Relaxed structures from a DFT study of an ordered monolayer of the amine C12H27N (R-NH2 → RNH2*, R = dodecyl) on bare Co(0001)

They can include metastable forms, forms that only their symmetry keeps from distorting, and reference structures, such as a clean host or a free molecule. Many lattices were held, and may come from another functional. Learned potentials proposed many of the starting structures, and made any amorphous part.

A slab (24 C, 28 Co, 54 H and 2 N atoms, net moment 45.5 μB), relaxed in rev-vdW-DF2 with the first 14 atoms held:
108
Lattice="-8.6217 -2.1333 0 0 -4.2666 0 0 0 42" pbc="T T F"
Co -6.158 -4.978 1
Co -3.695 -4.978 1
Co -7.39 -2.844 1
Co -4.927 -2.844 1
Co -2.463 -2.844 1
Co 0 -2.844 1
Co -1.232 -0.711 1
Co -7.39 -5.689 3.001
Co -6.158 -3.556 3.001
Co -3.695 -3.555 3.001
Co -1.232 -3.555 3.001
Co -4.927 -1.422 3.001
Co -2.463 -1.422 3.001
Co 0 -1.422 3.001
Co -8.591 -4.982 5.043
Co -6.166 -4.987 5.046
Co -7.371 -2.819 5.045
Co -2.475 -2.847 5.046
Co -1.224 -0.716 5.007
Co -3.688 -4.955 5.052
Co -4.895 -2.856 5.052
Co -1.232 -3.556 6.925
Co -4.922 -1.428 6.946
Co -0.016 -1.414 6.928
Co -6.156 -3.55 6.952
Co -2.434 -1.426 6.959
Co -7.376 -5.674 7.134
Co -3.666 -3.563 7.14
N -7.854 -5.648 9.228
H -8.456 -2.22 9.226
H -8.492 -4.841 9.293
H -4.645 -4.218 9.309
N -3.777 -3.664 9.302
H -4.03 -2.706 9.569
H -2.29 -0.819 9.709
H -6.109 -2.144 10.083
C -2.772 -4.232 10.228
C -6.903 -5.688 10.349
H -6.424 -4.694 10.424
H -1.984 -3.471 10.367
H -4.095 -1.211 11.394
H -8.104 -2.767 11.519
C -3.355 -4.673 11.575
C -7.552 -6.085 11.675
H -8.315 -5.331 11.955
H -3.927 -3.833 12.017
H -1.695 -1.689 12.135
H -5.762 -2.703 12.491
C -2.319 -0.895 12.593
H -1.628 -4.333 12.838
C -6.559 -2.006 12.82
H -6.052 -5.314 13.046
H -3.586 -2.302 13.645
H -7.752 -3.491 13.835
C -2.951 -1.428 13.884
C -7.208 -2.56 14.087
H -3.64 -4.927 14.292
H -7.978 -6.116 14.449
H -1.226 -2.555 14.556
H -5.435 -3.541 14.836
C -1.944 -1.818 14.969
C -6.216 -2.849 15.212
H -1.341 -0.932 15.247
H -5.685 -1.918 15.49
H -3.171 -3.307 15.952
H -7.41 -4.381 16.161
C -2.6 -2.4 16.224
C -6.869 -3.459 16.45
H -3.348 -1.679 16.61
H -7.644 -2.765 16.834
H -0.852 -3.45 16.955
H -5.105 -4.47 17.187
C -1.612 -2.741 17.342
C -5.883 -3.78 17.572
H -1.055 -1.83 17.632
H -5.347 -2.858 17.869
H -2.822 -4.264 18.297
H -7.082 -5.324 18.498
C -2.277 -3.344 18.582
C -6.547 -4.402 18.798
H -3.047 -2.642 18.958
H -7.328 -3.713 19.177
H -0.524 -4.366 19.335
H -4.793 -5.42 19.556
C -1.296 -3.664 19.71
C -5.573 -4.726 19.93
H -0.751 -2.743 19.994
H -5.037 -3.805 20.229
H -2.502 -0.918 20.674
H -6.792 -1.991 20.85
C -1.958 -4.261 20.952
C -6.253 -5.339 21.153
H -2.73 -3.56 21.327
H -7.032 -4.643 21.522
H -0.207 -1.012 21.7
H -4.523 -2.108 21.928
C -0.972 -0.307 22.078
H -0.423 -3.652 22.346
C -5.292 -1.402 22.295
H -4.745 -4.754 22.587
H -2.171 -1.823 23.096
H -6.532 -2.92 23.259
C -1.632 -0.889 23.327
C -5.992 -1.994 23.518
H -2.363 -4.45 23.755
H -6.73 -5.553 23.933
H -0.89 -1.114 24.109
H -5.275 -2.235 24.318

A slab (24 C, 28 Co, 54 H and 2 N atoms, net moment 45.5 μB), relaxed in rev-vdW-DF2 with the first 14 atoms held:
108
Lattice="-8.6217 -2.1333 0 0 -4.2666 0 0 0 42" pbc="T T F"
Co -6.158 -4.978 1
Co -3.695 -4.978 1
Co -7.39 -2.844 1
Co -4.927 -2.844 1
Co -2.463 -2.844 1
Co 0 -2.844 1
Co -1.232 -0.711 1
Co -7.39 -5.689 3.001
Co -6.158 -3.556 3.001
Co -3.695 -3.555 3.001
Co -1.232 -3.555 3.001
Co -4.927 -1.422 3.001
Co -2.463 -1.422 3.001
Co 0 -1.422 3.001
Co -8.606 -4.953 5.043
Co -3.711 -4.978 5.047
Co -7.401 -2.852 5.045
Co -2.46 -2.847 5.007
Co -1.206 -0.715 5.04
Co -6.131 -4.988 5.055
Co -4.924 -2.821 5.052
Co -7.395 -5.684 6.949
Co -6.16 -3.558 6.945
Co -1.256 -3.545 6.925
Co -2.474 -1.417 6.923
Co -3.676 -3.555 6.958
Co -8.617 -3.544 7.114
Co -4.904 -1.425 7.139
H -1.3 -1.96 9.138
N -0.463 -1.355 9.18
H -5.895 -2.077 9.269
N -5.02 -1.535 9.3
H -0.806 -0.398 9.346
H -5.264 -4.849 9.594
H -3.551 -2.984 9.674
H -7.7 -4.869 9.9
C -8.177 -3.931 10.245
C -4.04 -2.151 10.22
H -7.37 -3.182 10.334
H -3.252 -1.402 10.418
H -5.379 -3.46 11.301
H -1.015 -2.805 11.46
C -4.662 -2.647 11.531
C -0.252 -2.011 11.585
H -0.808 -1.093 11.864
H -5.266 -1.833 11.975
H -3.009 -3.925 12.127
H -7.272 -5.365 12.365
C -3.659 -3.146 12.575
C -7.914 -4.529 12.707
H -7.232 -3.683 12.916
H -2.988 -2.314 12.862
H -4.947 -4.59 13.548
C -4.337 -3.711 13.827
H -0.64 -3.693 13.781
C -0.002 -2.814 13.991
H -5.055 -2.962 14.218
H -0.692 -2.008 14.315
H -2.628 -4.829 14.551
H -6.913 -1.746 14.765
C -3.368 -4.102 14.944
C -7.661 -5.279 15.127
H -2.783 -3.213 15.25
H -7.087 -4.373 15.402
H -4.619 -1.341 15.87
H -0.289 -0.36 16.081
C -4.06 -4.701 16.17
C -8.355 -5.845 16.363
H -4.822 -3.988 16.542
H -0.499 -2.993 16.717
H -2.321 -1.475 16.935
H -6.604 -2.584 17.136
C -3.102 -0.783 17.31
C -7.395 -1.899 17.505
H -2.564 -4.136 17.629
H -6.87 -5.242 17.817
H -4.314 -2.337 18.208
H -8.595 -3.46 18.397
C -3.792 -1.413 18.521
C -8.083 -2.531 18.713
H -4.585 -4.996 18.885
H -0.262 -3.988 19.073
H -2.037 -2.409 19.306
H -6.326 -3.515 19.503
C -2.836 -1.732 19.67
C -7.13 -2.843 19.865
H -2.321 -0.805 19.986
H -6.621 -1.913 20.182
H -4.038 -3.295 20.57
H -8.337 -4.407 20.744
C -3.521 -2.366 20.881
C -7.821 -3.483 21.067
H -4.318 -1.688 21.246
H -8.62 -2.806 21.431
H -1.775 -3.368 21.663
H -6.085 -4.494 21.854
C -2.561 -2.68 22.029
C -6.872 -3.808 22.219
H -2.034 -1.755 22.326
H -6.347 -2.887 22.531
H -3.772 -4.224 22.987
H -8.104 -5.357 23.141
C -3.25 -3.289 23.248
C -7.578 -4.43 23.423
H -4 -2.597 23.666
H -8.329 -3.739 23.842
H -2.527 -3.519 24.047
H -6.869 -4.678 24.227

A slab (24 C, 28 Co, 54 H and 2 N atoms, net moment 45.5 μB), relaxed in rev-vdW-DF2 with the first 14 atoms held:
108
Lattice="-8.6217 -2.1333 0 0 -4.2666 0 0 0 42" pbc="T T F"
Co -6.158 -4.978 1
Co -3.695 -4.978 1
Co -7.39 -2.844 1
Co -4.927 -2.844 1
Co -2.463 -2.844 1
Co 0 -2.844 1
Co -1.232 -0.711 1
Co -7.39 -5.689 3.001
Co -6.158 -3.556 3.001
Co -3.695 -3.555 3.001
Co -1.232 -3.555 3.001
Co -4.927 -1.422 3.001
Co -2.463 -1.422 3.001
Co 0 -1.422 3.001
Co -8.597 -4.98 5.046
Co -6.171 -4.985 5.045
Co -3.695 -4.957 5.041
Co -4.902 -2.855 5.049
Co -2.479 -2.85 5.046
Co -7.376 -2.82 5.045
Co -1.225 -0.714 5.005
Co -6.159 -3.542 6.947
Co -1.23 -3.549 6.931
Co -4.923 -1.417 6.94
Co -2.43 -1.411 6.933
Co -0.021 -1.407 6.938
Co -7.384 -5.672 7.122
Co -3.686 -3.574 7.128
N -7.694 -5.602 9.231
N -3.549 -3.303 9.249
H -3.032 -2.415 9.163
H -8.554 -5.031 9.266
H -4.506 -3.064 9.533
H -7.966 -2.301 9.459
H -2.005 -4.616 9.764
H -6.434 -4.058 9.829
H -5.745 -5.673 9.968
C -6.668 -5.092 10.151
C -2.896 -4.171 10.249
H -3.587 -5 10.477
H -1.785 -2.629 11.257
C -2.507 -3.424 11.524
C -7.053 -5.144 11.628
H -7.922 -4.48 11.81
H -3.401 -2.903 11.923
H -7.395 -1.903 11.874
H -1.015 -0.557 12.239
H -5.033 -5.426 12.328
H -5.56 -3.737 12.35
C -5.897 -4.772 12.558
C -1.917 -4.307 12.624
H -2.638 -0.836 12.88
H -0.797 -2.761 13.645
C -1.559 -3.524 13.888
C -6.249 -4.922 14.037
H -6.742 -5.904 14.186
H -2.452 -2.959 14.223
H -7.002 -4.161 14.322
H -4.295 -1.323 14.66
H -0.17 -0.696 14.718
H -4.553 -3.852 14.884
C -5.047 -4.839 14.978
C -1.062 -4.392 15.044
H -1.83 -0.882 15.29
H -8.55 -4.991 16.065
C -0.72 -3.592 16.301
C -5.428 -5.103 16.435
H -6.075 -1.736 16.472
H -1.603 -2.994 16.6
H -6.051 -4.268 16.814
H -3.606 -1.868 16.952
H -8.041 -2.949 17.187
H -3.601 -4.421 17.399
C -4.24 -1.059 17.369
C -0.28 -0.186 17.486
H -1.091 -0.893 17.743
H -7.669 -5.117 18.488
C -8.528 -5.771 18.725
H -5.382 -2.292 18.721
C -4.671 -1.444 18.784
H -0.739 -2.956 18.977
H -5.238 -4.874 19.238
H -2.937 -2.653 19.223
H -7.386 -3.068 19.705
C -3.515 -1.837 19.702
H -2.814 -0.985 19.805
C -8.199 -2.357 19.95
H -0.455 -0.852 20.197
H -6.881 -5.238 20.964
H -4.679 -3.141 20.976
C -3.969 -2.296 21.088
C -7.805 -5.806 21.181
H -8.583 -5.047 21.379
H -2.241 -3.525 21.493
H -4.542 -1.484 21.577
C -2.817 -2.725 21.996
H -2.117 -1.876 22.118
H -6.82 -3.146 22.236
C -7.599 -2.389 22.434
H -8.526 -2.958 22.638
H -3.96 -4.072 23.277
C -3.278 -3.21 23.37
H -6.294 -5.273 23.511
C -7.222 -5.846 23.674
H -8.013 -5.124 23.937
H -3.819 -2.418 23.913
H -2.427 -3.525 23.996
H -7.062 -2.233 24.546

A slab (12 C, 16 Co, 27 H and 1 N atoms, net moment 26.7 μB), relaxed in rev-vdW-DF2 with the first 8 atoms held:
56
Lattice="2.4633 4.2666 0 -4.9267 0 0 0 0 42" pbc="T T F"
Co -2.463 1.422 1
Co 0 1.422 1
Co -1.232 3.555 1
Co 1.232 3.555 1
Co -3.695 0.711 3.001
Co -1.232 0.711 3.001
Co -2.463 2.844 3.001
Co 0 2.844 3.001
Co -2.449 1.417 5.046
Co -0.013 1.419 5.046
Co -1.232 3.556 5.017
Co 1.234 3.573 5.049
Co -3.692 0.709 6.938
Co -2.458 2.84 6.95
Co 0.004 2.848 6.947
Co -1.233 0.719 7.113
N -1.112 0.645 9.228
H 1.966 4.093 9.33
H -0.573 1.472 9.515
H -0.511 4.02 9.485
C -2.337 0.48 10.032
H -2.885 1.441 9.999
H 0.964 3.342 11.437
C -2.107 0.003 11.464
H -1.56 3.286 11.571
H -1.511 0.744 12.032
C -0.958 3.982 12.188
H -4.017 0.647 12.257
H -0.162 2.464 13.504
H -2.682 2.37 13.64
C -0.773 3.384 13.583
H -0.185 4.081 14.212
C -2.089 3.052 14.282
H 2.231 3.974 14.378
H -1.303 1.495 15.563
H -3.819 1.406 15.702
C -1.908 2.418 15.66
C -3.229 2.083 16.35
H -1.318 3.097 16.305
H 1.093 3.006 16.446
H -2.456 0.52 17.633
C -3.059 1.445 17.728
H -0.043 0.433 17.766
C 0.542 1.118 18.41
H -2.469 2.121 18.375
H -0.063 2.042 18.489
H -1.17 3.835 19.727
C -4.231 0.499 19.8
H 1.245 3.765 19.831
H -3.648 1.183 20.446
C -0.64 0.188 20.473
H -1.237 1.117 20.531
H -2.373 2.917 21.84
C 1.977 3.858 21.87
H 0.999 3.636 22.328
H 0.048 0.284 22.541

A slab (12 C, 16 Co, 27 H and 1 N atoms, net moment 26.3 μB), relaxed in rev-vdW-DF2 with the first 8 atoms held:
56
Lattice="-4.9267 0 0 0 -4.2666 0 0 0 42" pbc="T T F"
Co -2.463 -2.844 1
Co 0 -2.844 1
Co -3.695 -0.711 1
Co -1.232 -0.711 1
Co -3.695 -3.555 3.001
Co -1.232 -3.555 3.001
Co -2.463 -1.422 3.001
Co 0 -1.422 3.001
Co -2.444 -2.851 5.05
Co -0.019 -2.851 5.047
Co -3.694 -0.719 5.013
Co -1.233 -0.69 5.05
Co -3.693 -3.559 6.94
Co -4.904 -1.419 6.943
Co -2.479 -1.417 6.952
Co -1.233 -3.557 7.118
N -1.101 -3.454 9.238
H -0.45 -2.66 9.324
H -2.9 -2.453 9.541
H -0.585 -0.027 9.528
H -2.913 -4.158 10.009
C -2.307 -3.234 10.059
C -2.037 -2.814 11.501
H -1.379 -1.921 11.5
H -3.893 -1.729 11.67
H -1.477 -3.606 12.038
H -3.973 -3.385 12.283
C -3.327 -2.486 12.251
H -2.456 -1.07 13.637
C -3.11 -1.963 13.671
H -0.045 -0.872 13.773
H -2.558 -2.719 14.264
H -0.131 -2.506 14.438
C -4.413 -1.608 14.385
H -3.565 -0.144 15.736
C -4.212 -1.04 15.789
H -1.153 -4.218 15.859
H -3.659 -1.774 16.408
H -1.238 -1.575 16.55
C -0.595 -0.676 16.486
H -4.695 -3.453 17.822
H -2.28 -3.282 17.947
C -0.405 -0.089 17.885
H -4.771 -0.81 18.511
C -1.72 -4.003 18.576
H -2.356 -0.641 18.631
H -0.92 -2.512 19.93
C -1.55 -3.421 19.979
H -3.43 -2.363 20.019
H -0.992 -4.141 20.61
H -3.504 -3.991 20.693
C -2.877 -3.082 20.654
H -2.102 -1.591 22.047
C -2.716 -2.507 22.059
H -3.689 -2.253 22.508
H -2.219 -3.228 22.729

A slab (12 C, 16 Co, 27 H and 1 N atoms, net moment 26.7 μB), relaxed in rev-vdW-DF2 with the first 8 atoms held:
56
Lattice="2.4633 4.2666 0 -4.9267 0 0 0 0 42" pbc="T T F"
Co -2.463 1.422 1
Co 0 1.422 1
Co -1.232 3.555 1
Co 1.232 3.555 1
Co -3.695 0.711 3.001
Co -1.232 0.711 3.001
Co -2.463 2.844 3.001
Co 0 2.844 3.001
Co -2.474 1.415 5.048
Co 0.012 1.412 5.048
Co -1.23 3.569 5.047
Co 1.235 3.554 5.019
Co -0.001 2.848 6.945
Co -1.24 0.71 6.952
Co -2.463 2.849 6.953
Co -3.688 0.705 7.118
N -3.842 0.87 9.218
H 0.062 0.935 9.319
H -3.461 1.809 9.39
H -1.129 3.145 9.777
H 0.279 4.18 10.056
C -0.823 4.14 10.154
H -4.845 0.007 11.634
C -3.738 0.065 11.603
H -3.607 2.231 11.628
H -0.912 3.477 12.206
C -3.292 1.374 12.255
H -2.184 1.413 12.289
H -0.046 1.489 13.603
C -3.868 1.549 13.662
H 1.154 3.713 13.722
H -3.559 0.694 14.294
C 1.445 2.853 14.356
H -2.38 2.909 14.454
H -0.3 2.942 15.631
C 0.801 3.001 15.736
H -1.571 0.895 15.821
H 1.086 2.137 16.367
C -1.293 0.03 16.454
H -0.193 0.083 16.568
H -3.051 0.126 17.715
C -1.951 0.173 17.828
H -1.851 2.332 17.922
C -1.569 1.464 18.549
H 0.786 3.571 18.457
H -0.467 1.511 18.645
H -3.303 1.582 19.847
C -2.199 1.612 19.935
H -2.064 3.767 20.021
H -1.923 0.743 20.562
C -1.784 2.899 20.647
H -0.681 2.926 20.723
C -2.395 3.044 22.039
H 1.429 3.053 21.992
H -2.074 3.979 22.527
H -2.1 2.206 22.692

A slab (12 C, 20 Co, 27 H and 1 N atoms, net moment 32.8 μB), relaxed in rev-vdW-DF2 with the first 10 atoms held:
60
Lattice="-6.1583 -2.1333 0 0 -4.2666 0 0 0 42" pbc="T T F"
Co -3.695 -4.978 1
Co -4.927 -2.844 1
Co -2.463 -2.844 1
Co 0 -2.844 1
Co -1.232 -0.711 1
Co -4.927 -5.689 3.001
Co -3.695 -3.555 3.001
Co -1.232 -3.555 3.001
Co -2.463 -1.422 3.001
Co 0 -1.422 3.001
Co -4.924 -2.831 5.047
Co -2.461 -2.85 5.026
Co -1.235 -0.719 5.022
Co -6.136 -4.995 5.06
Co -3.713 -4.994 5.062
Co -0.024 -1.417 6.941
Co -3.683 -3.551 6.952
Co -1.258 -3.56 6.958
Co -2.443 -1.43 6.972
Co -4.923 -5.692 7.132
N -5.12 -5.551 9.239
H -6.053 -5.114 9.247
H -3.716 -3.993 9.388
H -5.238 -2.229 9.623
H -2.544 -1.899 9.788
C -4.157 -4.766 10.05
C -3.05 -1.368 10.622
H -1.493 -4.149 10.707
H -4.681 -4.251 10.88
H -3.494 -2.139 11.28
C -2.035 -4.81 11.411
H -0.527 -2.091 11.512
H -2.565 -4.138 12.114
C -1.042 -1.394 12.2
H -5.602 -2.069 12.262
H -1.597 -2.037 12.909
C -0.013 -0.568 12.971
H -4.663 -4.248 13.134
H -0.541 -4.127 13.639
C -5.196 -3.54 13.797
H -3.624 -2.057 13.858
H -5.765 -4.17 14.507
C -4.176 -2.704 14.567
H -2.643 -4.225 14.687
H -4.708 -2.012 15.247
C -3.18 -3.539 15.37
H -1.614 -2.051 15.443
H -3.732 -4.191 16.074
C -2.168 -2.7 16.148
H -0.636 -4.222 16.286
H -2.707 -2.011 16.825
H -5.793 -4.154 17.019
C -1.175 -3.53 16.961
H -1.731 -4.173 17.67
C -0.166 -2.679 17.731
H -4.741 -2.045 17.872
H -0.71 -2.002 18.414
C -5.306 -5.627 18.527
H -4.579 -4.973 19.037
H -5.799 -6.243 19.297

A slab (12 C, 20 Co, 27 H and 1 N atoms, net moment 32.8 μB), relaxed in rev-vdW-DF2 with the first 10 atoms held:
60
Lattice="-6.1583 -2.1333 0 0 -4.2666 0 0 0 42" pbc="T T F"
Co -3.695 -4.978 1
Co -4.927 -2.844 1
Co -2.463 -2.844 1
Co 0 -2.844 1
Co -1.232 -0.711 1
Co -4.927 -5.689 3.001
Co -3.695 -3.555 3.001
Co -1.232 -3.555 3.001
Co -2.463 -1.422 3.001
Co 0 -1.422 3.001
Co -6.146 -4.986 5.018
Co -4.923 -2.846 5.025
Co -3.672 -4.99 5.062
Co -2.462 -2.828 5.053
Co -1.249 -0.728 5.054
Co -6.124 -3.563 6.944
Co -1.207 -3.564 6.932
Co -4.939 -5.695 6.977
Co -3.7 -3.556 6.959
Co -2.466 -1.414 7.132
N -2.122 -1.602 9.221
H -1.138 -1.295 9.248
H -2.097 -2.626 9.311
H -4.9 -5.288 9.591
H -2.83 -4.178 10.236
H -4.397 -2.547 10.323
C -2.87 -1.009 10.346
C -4.323 -5.715 10.437
H -0.838 -3.059 11.223
H -2.361 -1.252 11.299
C -4.908 -5.285 11.781
H -0.318 -0.367 11.839
H -4.804 -4.188 11.896
C -0.207 -3.542 11.993
H -4.301 -5.724 12.597
H -2.82 -3.092 12.907
C -0.71 -3.169 13.387
H -2.271 -4.659 13.506
H -0.593 -2.078 13.539
C -2.157 -3.568 13.656
H -0.056 -3.643 14.145
H -4.743 -3.108 14.614
C -2.628 -3.205 15.062
H -4.195 -4.694 15.162
H -2.509 -2.116 15.223
C -4.074 -3.608 15.342
H -1.964 -3.69 15.804
H -0.486 -1.02 16.36
C -4.522 -3.276 16.763
H -6.099 -4.755 16.862
H -4.394 -2.191 16.945
C -5.964 -3.674 17.063
H -3.849 -3.779 17.484
H -2.366 -1.105 18.101
C -0.227 -1.234 18.5
H -1.833 -2.703 18.66
H -0.077 -0.156 18.699
C -1.676 -1.619 18.791
H -5.709 -3.899 19.197
H -1.972 -1.359 19.819

A slab (12 C, 20 Co, 27 H and 1 N atoms, net moment 32.8 μB), relaxed in rev-vdW-DF2 with the first 10 atoms held:
60
Lattice="-6.1583 -2.1333 0 0 -4.2666 0 0 0 42" pbc="T T F"
Co -3.695 -4.978 1
Co -4.927 -2.844 1
Co -2.463 -2.844 1
Co 0 -2.844 1
Co -1.232 -0.711 1
Co -4.927 -5.689 3.001
Co -3.695 -3.555 3.001
Co -1.232 -3.555 3.001
Co -2.463 -1.422 3.001
Co 0 -1.422 3.001
Co -2.454 -2.851 5.023
Co -4.924 -2.83 5.044
Co -1.231 -0.715 5.026
Co -6.136 -4.994 5.062
Co -3.713 -4.995 5.062
Co -3.668 -3.543 6.939
Co -0.013 -1.413 6.944
Co -1.247 -3.555 6.976
Co -2.434 -1.422 6.959
Co -4.927 -5.702 7.137
N -4.747 -5.366 9.228
H -3.783 -5 9.217
H -5.367 -4.556 9.348
H -0.561 -0.939 9.705
H -4.266 -2.897 10.189
C -4.924 -2.026 10.363
H -0.86 -3.684 10.52
C -0.214 -0.317 10.557
H -4.572 -5.811 11.296
H -2.188 -2.159 11.415
H -5.91 -4.056 11.945
C -0.405 -1.028 11.896
H -2.502 -4.818 12.086
C -1.845 -1.44 12.183
H -0.055 -0.363 12.709
H -3.782 -3.231 13.195
C -2.012 -2.042 13.578
H -1.342 -2.919 13.682
H -4.118 -1.591 13.768
C -3.442 -2.459 13.912
H -1.663 -1.308 14.33
H -5.348 -4.212 14.984
C -3.601 -2.982 15.338
H -2.916 -3.84 15.495
H -5.715 -2.557 15.487
C -5.028 -3.407 15.675
H -3.273 -2.201 16.051
H -0.763 -3.006 16.797
C -5.193 -3.877 17.119
H -4.498 -4.719 17.311
H -1.156 -1.343 17.25
C -0.457 -2.177 17.465
H -4.88 -3.065 17.803
H -2.353 -3.902 18.611
C -0.622 -2.612 18.921
H -6.072 -5.568 19.134
H -2.765 -2.239 19.086
C -2.045 -3.059 19.252
H -0.328 -1.778 19.585
H -2.14 -3.38 20.3
